Relaxed structures: Fm-3m Pt(110) on P21/c Ca3WO6(010)

4 cells of Pt(110) on 1 of Ca3WO6(010), with [1-10] along [100]; the film is strained by +1.3% and −0.9% in the plane and +0.0% along its normal. The learned potential PET-MAD placed the film on the substrate, for up to three pairs of terminations. DFT then relaxed up to 6 Å on each side of the interface, with the rest of the substrate held and the rest of the film rigid, and the same atoms of each slab alone.

The strained slab of Fm-3m Pt(110) alone (Pt36), relaxed in r2SCAN+rVV10:
36
Lattice="5.5181 0 0 -0.049 7.967 0 0 0 24" pbc="T T F"
Pt 1.723 3.957 6.623
Pt 4.482 3.957 6.622
Pt 1.698 7.941 6.623
Pt 4.458 7.941 6.622
Pt 0.352 1.966 7.779
Pt 3.111 1.966 7.778
Pt 0.328 5.949 7.779
Pt 3.087 5.95 7.778
Pt 1.712 3.958 9.28
Pt 4.471 3.958 9.28
Pt 1.687 7.941 9.28
Pt 4.446 7.942 9.28
Pt 0.343 1.966 10.623
Pt 3.102 1.966 10.623
Pt 0.318 5.95 10.623
Pt 3.077 5.95 10.623
Pt 1.71 3.958 12.007
Pt 4.47 3.958 12.007
Pt 1.686 7.941 12.007
Pt 4.445 7.941 12.007
Pt 0.345 1.967 13.368
Pt 3.104 1.967 13.368
Pt 0.321 5.95 13.368
Pt 3.08 5.95 13.368
Pt 1.715 3.96 14.744
Pt 4.474 3.96 14.744
Pt 1.69 7.943 14.744
Pt 4.449 7.943 14.744
Pt 0.351 1.967 16.25
Pt 3.111 1.967 16.25
Pt 0.327 5.951 16.25
Pt 3.086 5.951 16.25
Pt 1.723 3.959 17.411
Pt 4.482 3.959 17.411
Pt 1.698 7.943 17.411
Pt 4.457 7.943 17.411

The interface (Ca21O42Pt36W7), relaxed in r2SCAN+rVV10:
106
Lattice="5.5181 0 0 -0.049 7.967 0 0 0 46.08" pbc="T T F"
O 3.749 7.2 6.732
O 1.146 0.306 7.251
O 3.401 1.782 7.875
Ca -0.034 6.349 8.014
W 2.743 7.961 7.99
Ca 2.848 3.916 8.32
O 2.144 6.034 8.425
Ca 0.05 1.694 8.711
O 4.71 4.478 9.337
O 4.231 7.63 9.308
O 1.778 0.382 9.821
O 1.512 3.42 10.001
Ca 2.775 6.134 10.645
O 4.821 2.172 10.841
W 5.488 3.963 11.075
Ca 5.458 7.935 11.141
Ca 2.615 1.905 11.378
O 0.619 5.74 11.358
O 3.917 4.434 12.009
O 3.631 7.401 12.374
O 0.896 3.417 12.676
O 1.186 0.404 12.962
Ca 5.389 6.024 13.63
O 3.387 1.795 13.667
W 2.759 0 13.978
Ca 2.735 3.983 13.978
Ca 0.08 1.944 14.326
O 2.082 6.172 14.289
O 4.283 7.563 14.994
O 4.573 4.55 15.28
O 1.838 0.566 15.582
O 1.548 3.579 15.868
Ca 2.815 5.927 16.536
O 4.866 2.189 16.573
Ca 0 0 16.884
W -0.025 3.983 16.884
Ca 2.654 2.04 17.232
O 0.604 5.778 17.195
O 3.921 4.388 17.9
O 3.631 7.401 18.186
O 0.896 3.417 18.488
O 1.186 0.404 18.774
Ca 5.389 6.024 19.442
O 3.387 1.795 19.479
W 2.759 0 19.79
Ca 2.735 3.983 19.79
Ca 0.08 1.944 20.137
O 2.082 6.172 20.101
O 4.283 7.563 20.805
O 4.573 4.55 21.091
O 1.847 0.613 21.363
O 1.577 3.619 21.727
O 4.891 2.203 22.371
Ca 2.819 5.859 22.357
Ca -0.012 7.957 22.601
W -0.021 3.978 22.723
Ca 2.672 2.064 23.025
O 0.599 5.782 22.989
O 3.95 4.384 23.795
O 3.735 7.378 23.866
O 1.261 0.442 24.385
O 0.874 3.444 24.37
O 3.408 1.77 25.194
Ca 5.448 6.007 25.195
W 2.723 7.889 25.395
O 2.159 6.115 25.627
Ca 2.696 3.906 25.718
Ca 0.019 1.704 25.99
O 4.362 7.608 26.454
O 1.743 0.489 26.887
Pt 4.359 3.551 28.372
Pt 1.568 3.522 28.451
Pt 4.343 7.489 28.52
Pt 1.589 7.52 28.618
Pt 0.209 1.586 29.733
Pt 2.992 1.608 29.738
Pt 0.204 5.47 29.711
Pt 2.962 5.454 29.718
Pt 4.318 7.503 31.108
Pt 1.585 3.518 31.225
Pt 4.344 3.516 31.187
Pt 1.56 7.487 31.204
Pt 0.212 1.505 32.562
Pt 2.98 1.501 32.564
Pt 0.185 5.506 32.554
Pt 2.96 5.512 32.555
Pt 1.585 3.504 33.954
Pt 4.345 3.504 33.954
Pt 1.561 7.487 33.954
Pt 4.32 7.487 33.954
Pt 0.22 1.513 35.314
Pt 2.979 1.513 35.314
Pt 0.196 5.496 35.314
Pt 2.955 5.496 35.314
Pt 1.59 3.506 36.69
Pt 4.349 3.506 36.69
Pt 1.565 7.489 36.69
Pt 4.324 7.489 36.69
Pt 0.226 1.513 38.196
Pt 2.986 1.513 38.196
Pt 0.202 5.497 38.196
Pt 2.961 5.497 38.196
Pt 1.598 3.505 39.358
Pt 4.357 3.505 39.358
Pt 1.573 7.489 39.358
Pt 4.332 7.489 39.358
